Relaxed point defects in B4C (Cm)

Each is one defect in a periodic cell, named by the atoms that it adds and removes. Nearby atoms may have rearranged, and its site needn't be the most stable one. Unless it was free, the lattice is the bulk crystal's, which may come from another functional.

One interstitial C atom (B96C25, charge -1, atomic moments summing to 0.6 μB), loosely relaxed in r2SCAN:
121
Lattice="-4.8624 0 8.8413 -8.7532 -5.5942 -0.0008 8.7532 -5.5942 0.0008" pbc="T T T"
B -4.381 -8.381 0.001
B -0.007 -0.016 0.019
B 0.849 -9.766 0.541
B 0.905 -7.062 0.515
B -3.511 -6.935 0.527
B 5.216 -6.946 0.516
B -3.7 -4.239 0.518
B 5.248 -4.229 0.521
B 0.881 -1.432 0.556
B 0.712 -4.108 0.679
B -0.958 -4.898 1.007
B -2.195 -3.683 1.213
B -2.007 -9.317 1.348
B -1.996 -7.542 1.319
B -0.571 -6.592 1.339
B 2.386 -6.505 1.348
B 2.421 -4.723 1.305
B -2.038 -1.898 1.342
B -0.584 -10.297 1.45
B -4.944 -7.479 1.442
B 3.773 -7.468 1.435
B -6.37 -6.483 1.358
B -6.408 -4.684 1.359
B -5.031 -3.666 1.446
B 3.816 -3.707 1.426
B -0.575 -0.929 1.459
C -0.305 -4.15 2.156
B 0.921 -9.757 2.29
B -7.783 -7.017 2.316
B -3.423 -6.976 2.272
B 0.92 -6.97 2.275
B 5.294 -6.963 2.272
B -3.497 -4.207 2.259
B 5.319 -4.224 2.275
B 1.282 -4.052 2.353
B -2.554 -8.399 2.792
B -6.936 -5.579 2.81
B 1.904 -5.603 2.796
B -2.6 -2.788 2.804
B -4.349 -8.392 2.917
B -8.731 -5.6 2.927
B -4.374 -2.782 2.916
B 0.06 -5.534 2.959
C 1.067 -8.359 3.105
C -3.298 -5.59 3.083
C 5.468 -5.594 3.097
B -0.316 -3.042 3.211
C 1.192 -2.738 3.171
B -0.273 -8.384 3.583
B -4.636 -5.596 3.578
B 4.138 -5.597 3.596
C -1.573 -2.779 4.034
C -1.609 -8.395 4.087
C -5.971 -5.585 4.094
C 2.811 -5.596 4.117
C -5.057 -8.384 4.422
B 1.944 -8.382 4.429
C -9.444 -5.607 4.408
B -2.422 -5.576 4.413
C -0.68 -5.585 4.42
C -5.079 -2.789 4.414
B -2.418 -0.014 4.429
B -6.782 -8.347 4.472
B -1.554 -7.024 4.94
B -1.556 -4.12 4.927
B -1.53 -1.464 4.928
B -1.553 -9.763 4.954
B 2.829 -6.955 4.967
B -5.904 -6.943 4.979
B -5.931 -4.227 4.957
B 2.837 -4.222 4.967
B -4.41 -9.289 5.785
B -4.415 -7.483 5.79
B -8.785 -6.506 5.776
B -2.993 -6.49 5.847
B -0.045 -6.487 5.771
B -8.791 -4.704 5.771
B -2.997 -4.676 5.846
B -0.044 -4.673 5.768
B -4.429 -3.695 5.786
B -4.419 -1.898 5.794
B -2.99 -10.288 5.862
B -7.362 -7.473 5.878
B 1.375 -7.478 5.853
B -7.381 -3.706 5.853
B 1.389 -3.695 5.864
B -2.983 -0.913 5.862
B -5.868 -6.956 6.712
B -1.482 -7.008 6.678
B 2.885 -6.972 6.714
B -10.225 -4.181 6.697
B -5.87 -4.236 6.707
B -1.491 -4.16 6.69
B 2.9 -4.216 6.709
B -1.475 -1.421 6.699
B -4.984 -8.388 7.224
B -9.303 -5.601 7.224
B -0.608 -5.583 7.201
B -5.003 -2.803 7.24
B -6.779 -8.383 7.331
B -11.135 -5.597 7.333
B -2.39 -5.6 7.314
B -6.818 -2.801 7.317
C -1.392 -8.379 7.492
C -5.734 -5.613 7.498
C 3.016 -5.597 7.539
C -1.395 -2.795 7.539
B -2.724 -8.41 7.978
B 1.669 -5.583 8
B -2.73 -2.838 8.058
B -6.889 -5.379 8.435
C -4.041 -8.424 8.518
C -8.388 -5.564 8.533
C 0.326 -5.585 8.499
C -4.078 -2.817 8.567
B -4.752 -5.63 8.725
C -7.513 -8.393 8.811
B -0.575 -8.367 8.839
C -3.081 -5.661 8.802
C -11.884 -5.595 8.827
C -7.607 -2.768 8.782

One interstitial C atom (B96C25, charge -3, atomic moments summing to 0.7 μB), loosely relaxed in r2SCAN:
121
Lattice="-4.8624 0 8.8413 -8.7532 -5.5942 -0.0008 8.7532 -5.5942 0.0008" pbc="T T T"
B -4.379 -8.392 0.027
B -0.013 -0.031 0.015
B -2.125 -2.01 0.444
B 0.867 -9.773 0.535
B -3.49 -6.982 0.522
B 0.856 -7.036 0.515
B 0.879 -4.181 0.531
B 5.252 -4.216 0.52
B 0.933 -1.426 0.543
B 5.084 -6.812 0.595
B -3.712 -4.332 0.572
B -6.309 -6.467 1.345
B 2.34 -6.486 1.334
B -1.852 -3.683 1.292
B -2 -9.304 1.363
B -4.918 -7.477 1.448
B -1.99 -7.506 1.351
B -0.571 -6.523 1.427
B -0.548 -4.751 1.442
B -6.349 -4.665 1.351
B 2.378 -4.693 1.36
B -4.978 -3.624 1.445
B -0.565 -10.304 1.467
B 3.73 -7.442 1.482
B 3.811 -3.696 1.459
B -0.449 -0.924 1.572
C -1.382 -2.199 1.86
B -3.359 -4.165 2.245
B -3.437 -9.789 2.294
B 0.963 -9.768 2.287
B -7.661 -7.011 2.296
B -3.413 -6.961 2.283
B 0.934 -7.013 2.267
B 5.109 -6.853 2.338
B 0.956 -4.16 2.284
B -2.555 -8.385 2.809
B -6.857 -5.575 2.795
B 1.809 -5.59 2.805
B -4.359 -8.38 2.933
B 0.029 -5.598 2.914
B -4.336 -2.744 2.919
B -2.589 -2.641 2.895
B -8.644 -5.58 2.955
C 1.088 -8.385 3.09
C -3.254 -5.563 3.085
C 5.477 -5.519 3.143
C 1.017 -2.779 3.094
B -0.508 -2.69 3.131
B 4.099 -5.743 3.463
B -0.252 -8.384 3.579
B -4.59 -5.592 3.554
C -1.587 -8.392 4.094
C -5.92 -5.618 4.08
C 2.78 -5.597 4.077
C -1.624 -2.818 4.156
C -5.103 -8.403 4.422
B -11.164 -5.59 4.437
C -9.412 -5.611 4.427
B -2.415 -5.59 4.427
C -0.688 -5.587 4.411
B -6.778 -2.804 4.397
C -5.042 -2.795 4.388
B 1.866 -2.815 4.432
B 2.825 -6.948 4.95
B -5.87 -4.241 4.897
B -1.535 -9.757 4.965
B -5.951 -6.975 4.97
B -1.549 -7.026 4.958
B 2.807 -4.25 4.962
B -1.546 -4.145 4.967
B -1.533 -1.454 4.964
B -4.38 -3.697 5.739
B -4.452 -9.31 5.803
B -4.456 -7.499 5.803
B 1.388 -7.507 5.838
B -8.791 -6.507 5.8
B -0.042 -6.498 5.787
B -8.771 -4.714 5.781
B -2.981 -4.694 5.85
B -0.044 -4.702 5.78
B -7.325 -3.745 5.771
B -4.41 -1.886 5.764
B -2.993 -10.271 5.865
B -7.389 -7.494 5.875
B -3.009 -6.51 5.857
B 1.364 -3.719 5.875
B -2.983 -0.895 5.861
B -5.774 -4.264 6.613
B -1.468 -9.762 6.712
B -1.485 -7.013 6.702
B 2.901 -6.974 6.703
B -5.917 -6.946 6.748
B -1.487 -4.18 6.703
B -1.482 -1.416 6.712
B 2.842 -4.269 6.754
B -5.01 -8.403 7.232
B -9.337 -5.602 7.246
B -0.603 -5.575 7.23
B -6.742 -2.907 7.198
B -4.957 -2.813 7.177
B -6.799 -8.401 7.345
B -11.145 -5.584 7.33
B -2.408 -5.602 7.32
C -1.337 -8.383 7.529
C -5.827 -5.551 7.54
C -1.359 -2.799 7.539
C 2.931 -5.642 7.591
B -2.699 -2.809 8.012
B -2.665 -8.4 8.057
B -7.128 -5.044 8.19
B 1.652 -6.102 8.354
C -4.032 -8.41 8.514
C 0.259 -5.527 8.527
C -4.039 -2.804 8.513
C -8.458 -5.652 8.571
C -7.379 -3.439 8.588
C -7.504 -8.395 8.835
C -11.862 -5.589 8.824
B -4.889 -5.602 8.816
C -3.145 -5.6 8.807
B -9.133 -2.772 8.81

B in place of one C atom (B97C23, charge +3), loosely relaxed in r2SCAN:
120
Lattice="-4.8624 0 8.8413 -8.7532 -5.5942 -0.0008 8.7532 -5.5942 0.0008" pbc="T T T"
B 4.337 -2.818 0.025
B 0.877 -9.716 0.505
B 0.872 -7.013 0.523
B 5.259 -6.948 0.524
B 5.263 -4.235 0.522
B 0.877 -4.147 0.508
B 0.87 -1.425 0.496
B -3.54 -6.913 0.594
B -3.509 -4.239 0.553
B 2.381 -6.491 1.343
B -6.382 -6.424 1.278
B 2.391 -4.713 1.334
B -6.35 -4.617 1.327
B -1.988 -1.916 1.344
B -0.566 -10.246 1.432
B -1.996 -9.256 1.354
B 3.822 -7.459 1.43
B -2.019 -7.44 1.397
B -0.577 -6.469 1.436
B -0.565 -4.659 1.43
B 3.816 -3.768 1.429
B -4.943 -3.654 1.434
B -2.011 -3.724 1.376
B -0.584 -0.872 1.433
B -4.977 -7.545 1.546
B 0.935 -9.699 2.261
B 0.942 -6.994 2.268
B 5.34 -6.961 2.276
B -7.842 -6.939 2.263
B 0.98 -4.157 2.25
B 5.342 -4.242 2.267
B -3.484 -6.942 2.373
B -3.503 -4.236 2.359
B -2.546 -8.378 2.809
B 1.826 -5.589 2.798
B -6.867 -5.463 2.794
B -2.534 -2.801 2.802
B -6.168 -7.119 2.938
B 0.021 -5.567 2.905
B -8.723 -5.535 2.928
B -4.335 -2.769 2.914
B -4.331 -8.466 2.957
C 1.231 -2.749 3.046
C 1.067 -8.359 3.092
C 5.48 -5.593 3.104
C -3.744 -5.612 3.223
B -0.27 -8.353 3.606
B 4.129 -5.632 3.56
B -0.147 -2.753 3.557
B -5.278 -5.629 3.854
C -1.613 -8.388 4.098
C 2.788 -5.614 4.074
C -1.508 -2.8 4.051
B 1.964 -8.385 4.391
B -11.162 -5.603 4.419
C -9.434 -5.576 4.401
B -2.555 -5.576 4.41
C -0.744 -5.586 4.362
C -5.056 -2.774 4.378
C -4.985 -8.527 4.459
B 2 -2.854 4.471
B -5.862 -4.238 4.816
B -5.799 -7.082 4.865
B -1.577 -7.011 4.925
B 2.831 -6.96 4.936
B -1.557 -4.167 4.919
B -1.514 -1.444 4.932
B -1.549 -9.744 4.956
B 2.844 -4.3 4.965
B -8.768 -6.493 5.748
B -0.052 -6.5 5.746
B -0.056 -4.712 5.746
B -4.386 -3.686 5.749
B -4.398 -9.358 5.812
B -7.337 -7.47 5.819
B -4.363 -7.528 5.773
B 1.379 -7.498 5.831
B -8.776 -4.699 5.754
B -7.337 -3.737 5.799
B -4.421 -1.893 5.759
B -2.961 -0.927 5.848
B -2.969 -10.307 5.875
B -2.994 -6.514 5.871
B -3 -4.663 5.855
B 1.369 -3.722 5.859
B -5.843 -6.961 6.682
B -1.472 -7.012 6.686
B 2.892 -6.976 6.682
B -10.207 -4.17 6.696
B -5.855 -4.242 6.658
B -1.472 -4.171 6.687
B 2.891 -4.236 6.709
B -1.443 -1.434 6.688
B -4.989 -8.393 7.223
B -9.324 -5.6 7.211
B -0.609 -5.596 7.204
B -4.991 -2.807 7.199
B -6.801 -8.37 7.327
B -11.114 -5.602 7.312
B -2.402 -5.589 7.323
B -6.786 -2.818 7.307
C -1.34 -8.397 7.518
C -5.731 -5.599 7.492
C 3.029 -5.618 7.535
C -1.347 -2.798 7.524
B -2.708 -2.811 7.941
B -2.686 -8.356 7.978
B -7.073 -5.591 8.008
B 1.678 -5.62 7.993
C -4.027 -8.361 8.498
C -8.412 -5.595 8.538
C 0.344 -5.585 8.493
C -4.033 -2.782 8.496
B -4.846 -11.171 8.836
C -7.546 -8.341 8.839
C -11.861 -5.568 8.788
B -4.859 -5.581 8.824
C -3.129 -5.587 8.809
B -9.22 -2.787 8.839
C -7.497 -2.819 8.818

B in place of one C atom (B97C23, charge +2, atomic moments summing to 0.8 μB), loosely relaxed in r2SCAN:
120
Lattice="-4.8624 0 8.8413 -8.7532 -5.5942 -0.0008 8.7532 -5.5942 0.0008" pbc="T T T"
B 0.876 -9.745 0.513
B -3.472 -6.96 0.511
B 0.874 -7.033 0.53
B 5.258 -6.951 0.523
B -3.51 -4.227 0.525
B 0.867 -4.161 0.53
B 5.248 -4.238 0.523
B 0.883 -1.459 0.515
B -6.373 -6.469 1.303
B -6.359 -4.647 1.29
B -0.539 -10.286 1.449
B -1.981 -9.293 1.359
B -4.919 -7.509 1.45
B -1.984 -7.487 1.354
B 3.805 -7.462 1.422
B -0.567 -6.501 1.434
B 2.377 -6.492 1.352
B -0.581 -4.688 1.432
B 2.368 -4.701 1.356
B -4.949 -3.665 1.407
B -2.015 -3.723 1.369
B -1.985 -1.913 1.35
B -0.539 -0.921 1.446
B 3.797 -3.727 1.451
B 0.988 -9.753 2.269
B -3.434 -6.977 2.292
B 0.942 -7.018 2.277
B 5.324 -6.97 2.271
B -3.507 -4.215 2.287
B 0.934 -4.173 2.28
B 5.337 -4.245 2.268
B 0.977 -1.428 2.273
B -5.065 -6.168 2.662
B -6.832 -5.577 2.719
B -2.553 -8.403 2.807
B 1.809 -5.597 2.804
B -2.567 -2.808 2.796
B -4.339 -8.464 2.947
B -8.68 -5.602 2.918
B 0.001 -5.597 2.899
B -4.363 -2.78 2.902
C 1.082 -8.395 3.098
C -3.627 -5.585 3.129
C 5.456 -5.601 3.105
C 1.092 -2.791 3.101
B -0.261 -8.382 3.58
B 4.108 -5.626 3.577
B -0.262 -2.817 3.567
C -1.606 -8.391 4.085
B -5.688 -5.61 4.07
C 2.768 -5.604 4.085
C -1.607 -2.812 4.076
C -5.053 -8.453 4.423
C -9.427 -5.598 4.389
B -2.63 -5.61 4.417
C -0.773 -5.6 4.358
B -6.794 -2.797 4.41
C -5.07 -2.773 4.393
B 1.966 -2.812 4.418
B -2.412 -0.01 4.41
B -1.545 -9.753 4.942
B -1.6 -7.022 4.923
B 2.82 -6.949 4.949
B -5.865 -4.205 4.928
B -1.609 -4.179 4.917
B -1.535 -1.454 4.935
B -5.82 -7.021 4.951
B 2.824 -4.267 4.954
B -0.079 -6.482 5.744
B -0.085 -4.719 5.736
B -4.413 -9.329 5.786
B -4.41 -7.559 5.799
B -7.335 -7.482 5.84
B 1.375 -7.501 5.849
B -8.779 -6.494 5.755
B -8.784 -4.709 5.754
B -7.345 -3.714 5.84
B -4.424 -3.662 5.779
B -4.421 -1.894 5.767
B -2.976 -10.306 5.857
B -3.018 -6.503 5.883
B -3.026 -4.699 5.875
B 1.38 -3.696 5.853
B -2.975 -0.905 5.854
B -1.466 -9.766 6.692
B -5.84 -6.984 6.707
B -1.494 -7.023 6.69
B 2.884 -6.965 6.706
B -5.846 -4.223 6.695
B -1.499 -4.173 6.689
B 2.888 -4.242 6.712
B -1.462 -1.432 6.689
B -4.984 -8.418 7.239
B -9.341 -5.6 7.21
B -0.626 -5.596 7.215
B -4.991 -2.787 7.226
B -6.775 -8.395 7.335
B -11.132 -5.6 7.313
B -2.416 -5.597 7.345
B -6.779 -2.808 7.335
C -1.348 -8.393 7.507
C -5.72 -5.603 7.509
C 3.028 -5.605 7.543
C -1.349 -2.8 7.517
B -2.69 -8.385 7.992
B -7.064 -5.581 7.992
B 1.679 -5.61 7.995
B -2.703 -2.819 7.968
C -4.028 -8.392 8.51
C -8.405 -5.595 8.512
C 0.337 -5.589 8.493
C -4.031 -2.804 8.503
C -7.506 -8.379 8.823
B -0.477 -8.378 8.827
B -13.589 -5.603 8.839
C -11.86 -5.583 8.786
B -4.865 -5.597 8.84
C -3.136 -5.595 8.827
C -7.502 -2.804 8.821
B -0.485 -2.805 8.831

C in place of one B atom (B95C25, charge -1, atomic moments summing to 1.2 μB), loosely relaxed in r2SCAN:
120
Lattice="-4.8624 0 8.8413 -8.7532 -5.5942 -0.0008 8.7532 -5.5942 0.0008" pbc="T T T"
B -4.375 -8.39 0
B -8.752 -5.593 0
B 0.875 -9.752 0.527
B -3.501 -6.953 0.526
B 0.874 -7.03 0.52
B 5.251 -6.95 0.52
B -3.499 -4.232 0.524
B 0.872 -4.156 0.519
B 5.256 -4.234 0.519
B 0.879 -1.432 0.524
B -1.993 -9.295 1.344
B -1.997 -7.492 1.34
B -6.361 -6.494 1.35
B 2.384 -6.495 1.339
B -6.363 -4.695 1.347
B 2.385 -4.694 1.335
B -1.998 -3.696 1.341
B -1.995 -1.895 1.341
B -0.567 -10.28 1.432
B -4.939 -7.478 1.431
B 3.808 -7.484 1.429
B -0.57 -6.5 1.431
B -0.57 -4.683 1.428
B -4.94 -3.707 1.431
B 3.81 -3.701 1.431
B -0.566 -0.906 1.433
B 0.951 -9.767 2.274
B -3.426 -6.958 2.269
B 0.948 -7.014 2.268
B 5.319 -6.971 2.271
B -3.426 -4.231 2.268
B 0.948 -4.169 2.268
B 5.321 -4.216 2.271
B 0.952 -1.419 2.273
B -2.557 -8.386 2.785
B -6.903 -5.592 2.796
B 1.825 -5.591 2.783
B -2.559 -2.8 2.785
B -4.353 -8.378 2.901
B -8.714 -5.593 2.903
B 0.031 -5.592 2.9
B -4.356 -2.81 2.9
C 1.07 -8.387 3.095
C -3.36 -5.595 3.094
C 5.451 -5.594 3.097
C 1.072 -2.798 3.096
B -0.272 -8.394 3.57
B 4.108 -5.594 3.569
B -0.272 -2.789 3.568
C -4.559 -5.571 3.843
C -1.608 -8.393 4.079
C -5.953 -5.591 4.08
C 2.77 -5.592 4.077
C -1.608 -2.791 4.078
C -5.088 -8.383 4.392
B 1.933 -8.391 4.426
C -9.45 -5.591 4.394
B -2.412 -5.595 4.386
C -0.689 -5.593 4.391
B 6.321 -5.593 4.418
C -5.089 -2.8 4.393
B 1.934 -2.795 4.426
B -1.561 -9.751 4.944
B -1.561 -7.028 4.937
B 2.816 -6.957 4.94
B -5.971 -6.943 4.945
B -5.97 -4.239 4.947
B -1.563 -4.159 4.935
B 2.819 -4.228 4.94
B -1.559 -1.434 4.943
B -4.435 -7.482 5.749
B -3.006 -10.277 5.85
B -4.43 -9.285 5.761
B -8.807 -6.497 5.767
B -3.005 -6.499 5.837
B -0.049 -6.491 5.768
B -8.807 -4.692 5.766
B -3.004 -4.683 5.836
B -0.048 -4.698 5.765
B -4.436 -3.703 5.756
B -4.432 -1.902 5.761
B -7.39 -7.495 5.86
B 1.371 -7.467 5.856
B -7.391 -3.69 5.861
B 1.374 -3.716 5.86
B -3.007 -0.907 5.851
B -1.491 -9.765 6.694
B -5.866 -6.967 6.687
B -1.487 -7.014 6.687
B 2.885 -6.963 6.693
B -5.866 -4.218 6.686
B -1.486 -4.171 6.686
B 2.89 -4.222 6.692
B -1.49 -1.422 6.692
B -4.988 -8.392 7.205
B -9.368 -5.593 7.211
B -0.615 -5.592 7.207
B -4.992 -2.792 7.206
B -6.783 -8.396 7.325
B -11.163 -5.594 7.324
B -2.413 -5.593 7.31
B -6.785 -2.79 7.325
C -1.355 -8.389 7.517
C -5.737 -5.593 7.518
C 3.029 -5.591 7.522
C -1.356 -2.797 7.518
B -2.698 -8.389 7.992
B -7.079 -5.593 7.995
B 1.673 -5.597 7.96
B -2.7 -2.798 7.99
C -4.037 -8.391 8.499
C -8.417 -5.592 8.499
C 0.34 -5.593 8.494
C -4.038 -2.793 8.498
C -7.505 -8.398 8.81
C -11.88 -5.591 8.817
B -4.864 -5.594 8.837
C -3.132 -5.592 8.806
B -9.236 -2.796 8.839
C -7.503 -2.785 8.811

C in place of one B atom (B95C25, charge -3), loosely relaxed in r2SCAN:
120
Lattice="-4.8624 0 8.8413 -8.7532 -5.5942 -0.0008 8.7532 -5.5942 0.0008" pbc="T T T"
B -4.36 -8.387 0.009
B 0.009 -5.595 0
B -4.36 -2.804 0.008
C 7.84 -5.592 0.158
B 1.014 -9.804 0.458
B 0.875 -7.041 0.517
B -3.497 -6.95 0.528
B 5.225 -6.947 0.539
B -3.492 -4.238 0.527
B 5.227 -4.241 0.542
B 0.873 -4.147 0.516
B 1.018 -1.386 0.458
B -0.569 -10.157 1.303
B -6.312 -6.509 1.343
B 2.385 -6.501 1.339
B -6.314 -4.678 1.336
B 2.385 -4.689 1.336
B -0.57 -1.024 1.302
B -1.98 -9.222 1.37
B -1.999 -7.461 1.36
B 3.814 -7.502 1.442
B -0.563 -6.494 1.439
B -0.561 -4.69 1.437
B -1.997 -3.728 1.361
B 3.815 -3.686 1.445
B -1.979 -1.964 1.363
B -4.926 -7.467 1.46
B -4.925 -3.721 1.458
B 0.971 -9.787 2.199
B 0.974 -1.402 2.196
B -3.412 -9.803 2.274
B -3.426 -6.955 2.281
B 0.951 -7.02 2.267
B -3.424 -4.232 2.281
B 0.951 -4.167 2.267
B -3.414 -1.386 2.273
B -2.561 -8.366 2.804
B -8.73 -5.594 2.831
B -6.907 -5.593 2.752
B 1.827 -5.593 2.785
B -2.559 -2.821 2.802
B -4.342 -8.38 2.912
B 0.034 -5.593 2.908
B -4.341 -2.812 2.91
C 1.082 -8.406 3.067
C -3.299 -5.594 3.112
C 5.464 -5.595 3.099
C 1.086 -2.781 3.065
B -0.266 -8.456 3.516
B -4.672 -5.606 3.503
B -0.262 -2.736 3.519
B 4.124 -5.595 3.58
C -1.587 -8.386 4.077
C -5.987 -5.596 4.076
C 2.781 -5.593 4.074
C -1.586 -2.801 4.077
C -5.073 -8.376 4.392
B -11.161 -5.594 4.411
C -9.428 -5.592 4.362
B -2.43 -5.595 4.43
C -0.69 -5.591 4.404
B -6.814 -2.807 4.406
C -5.072 -2.813 4.389
B 1.938 -2.788 4.407
B -1.55 -9.75 4.942
B 2.822 -6.962 4.946
B -5.936 -6.946 4.937
B -5.928 -4.239 4.934
B 2.823 -4.225 4.944
B -1.547 -1.437 4.939
B -1.537 -7.031 4.951
B -1.543 -4.156 4.953
B -2.991 -10.278 5.841
B -4.422 -9.286 5.758
B -7.375 -7.48 5.839
B -4.425 -7.488 5.757
B 1.378 -7.489 5.845
B -8.798 -6.493 5.753
B -0.042 -6.495 5.786
B -8.797 -4.696 5.752
B -0.042 -4.698 5.783
B -7.374 -3.706 5.84
B -4.423 -3.702 5.759
B 1.377 -3.699 5.849
B -4.422 -1.906 5.754
B -2.99 -0.91 5.841
B -2.996 -6.504 5.851
B -2.997 -4.685 5.85
B -1.482 -9.766 6.693
B -5.865 -6.974 6.688
B -1.487 -7.025 6.707
B 2.899 -6.952 6.693
B -5.861 -4.214 6.687
B -1.488 -4.165 6.708
B 2.901 -4.239 6.695
B -1.48 -1.422 6.691
B -4.985 -8.394 7.203
B -9.363 -5.594 7.195
B -0.613 -5.594 7.233
B -4.984 -2.789 7.202
B -6.779 -8.401 7.317
B -11.166 -5.595 7.326
B -2.408 -5.596 7.314
B -6.779 -2.787 7.314
C 2.962 -5.595 7.449
C -1.365 -8.398 7.541
C -5.733 -5.594 7.519
C -1.362 -2.791 7.54
B -7.078 -5.595 7.989
B -2.686 -8.467 8.124
B -2.685 -2.726 8.112
B 1.717 -5.585 8.295
C -4.054 -8.374 8.48
C -8.416 -5.594 8.493
C 0.265 -5.593 8.535
C -4.049 -2.813 8.478
C -7.509 -8.387 8.82
C -11.901 -5.592 8.761
C -3.125 -5.593 8.811
C -7.508 -2.798 8.817

C in place of one B atom (B95C25, charge -5), loosely relaxed in r2SCAN:
120
Lattice="-4.8624 0 8.8413 -8.7532 -5.5942 -0.0008 8.7532 -5.5942 0.0008" pbc="T T T"
B -8.597 -5.596 0.013
B -0.005 -5.596 0.015
B -3.502 -6.978 0.529
B 0.859 -7.048 0.512
B 5.28 -6.943 0.523
B -3.502 -4.213 0.53
B 5.284 -4.247 0.521
B 0.857 -4.145 0.508
B 0.701 -9.663 0.6
B 0.695 -1.527 0.6
B -6.344 -6.915 0.793
B -6.343 -4.275 0.795
B 2.379 -6.501 1.32
B 2.378 -4.692 1.316
B -1.981 -9.289 1.382
B -4.928 -7.533 1.412
B -1.993 -7.489 1.369
B 3.84 -7.448 1.418
B -4.931 -3.654 1.413
B -1.994 -3.704 1.37
B 3.84 -3.74 1.416
B -1.98 -1.905 1.378
B -0.557 -6.503 1.46
B -0.558 -4.688 1.457
B -0.557 -10.202 1.689
B -0.559 -0.991 1.696
B -7.358 -6.999 2.196
B -7.362 -4.196 2.198
B 0.962 -7.054 2.281
B -3.438 -6.982 2.281
B 5.327 -6.961 2.279
B -3.44 -4.209 2.282
B 5.327 -4.227 2.278
B 0.959 -4.135 2.28
B -2.568 -8.394 2.82
B 1.829 -5.594 2.769
B -2.57 -2.793 2.821
B -4.364 -8.406 2.897
B 0.049 -5.595 2.909
B -4.366 -2.784 2.897
C -7.254 -5.598 2.977
C 1.139 -8.452 3.061
B -8.828 -5.597 3.137
C -3.356 -5.596 3.113
C 5.462 -5.594 3.122
C 1.139 -2.741 3.062
B -0.292 -8.943 3.167
B -0.293 -2.236 3.164
B -4.758 -5.6 3.438
B 4.115 -5.597 3.58
C -1.52 -8.461 4.014
C -6.104 -5.594 4.015
C -1.523 -2.726 4.018
C 2.776 -5.592 4.082
C -5.096 -8.393 4.393
B 1.897 -8.387 4.412
B -2.417 -5.594 4.405
C -0.685 -5.594 4.38
C -5.098 -2.792 4.391
B 1.898 -2.803 4.411
B -11.215 -5.593 4.482
C -9.529 -5.589 4.524
B -1.496 -7.082 4.883
B -5.959 -6.952 4.928
B -5.956 -4.236 4.927
B -1.5 -4.104 4.887
B -1.597 -9.73 4.987
B 2.803 -6.961 4.952
B 2.81 -4.225 4.953
B -1.597 -1.459 4.988
B -4.432 -7.476 5.746
B -4.432 -3.713 5.747
B -4.438 -9.275 5.779
B -7.405 -7.482 5.849
B 1.361 -7.479 5.849
B -8.851 -6.504 5.816
B -2.978 -6.512 5.814
B -0.064 -6.503 5.764
B -8.849 -4.689 5.815
B -2.978 -4.673 5.814
B -0.062 -4.69 5.761
B -4.44 -1.911 5.773
B -3.023 -10.265 5.876
B -7.405 -3.706 5.851
B 1.363 -3.709 5.854
B -3.026 -0.919 5.878
B -1.515 -9.734 6.732
B -5.884 -6.96 6.674
B -1.508 -7.049 6.688
B 2.886 -6.972 6.704
B -5.881 -4.226 6.674
B 2.889 -4.214 6.705
B -1.51 -4.144 6.692
B -1.516 -1.454 6.732
B -4.989 -8.357 7.207
B -9.394 -5.596 7.226
B -0.625 -5.595 7.19
B -4.99 -2.827 7.203
B -6.777 -8.39 7.312
B -11.187 -5.594 7.308
B -2.413 -5.597 7.29
B -6.779 -2.797 7.31
C -5.756 -5.594 7.524
C -1.423 -8.365 7.565
C 3.062 -5.594 7.567
C -1.426 -2.826 7.566
B -7.098 -5.593 8.001
B 1.726 -5.597 8.045
B -2.649 -8.717 8.431
B -2.651 -2.469 8.428
C -4.143 -8.371 8.502
C -8.429 -5.594 8.519
C 0.36 -5.595 8.479
C -4.141 -2.819 8.498
C -7.475 -8.403 8.816
B -0.434 -8.354 8.797
C -11.692 -5.59 8.811
C -3.137 -5.594 8.795
C -7.473 -2.784 8.816
B -0.434 -2.839 8.796
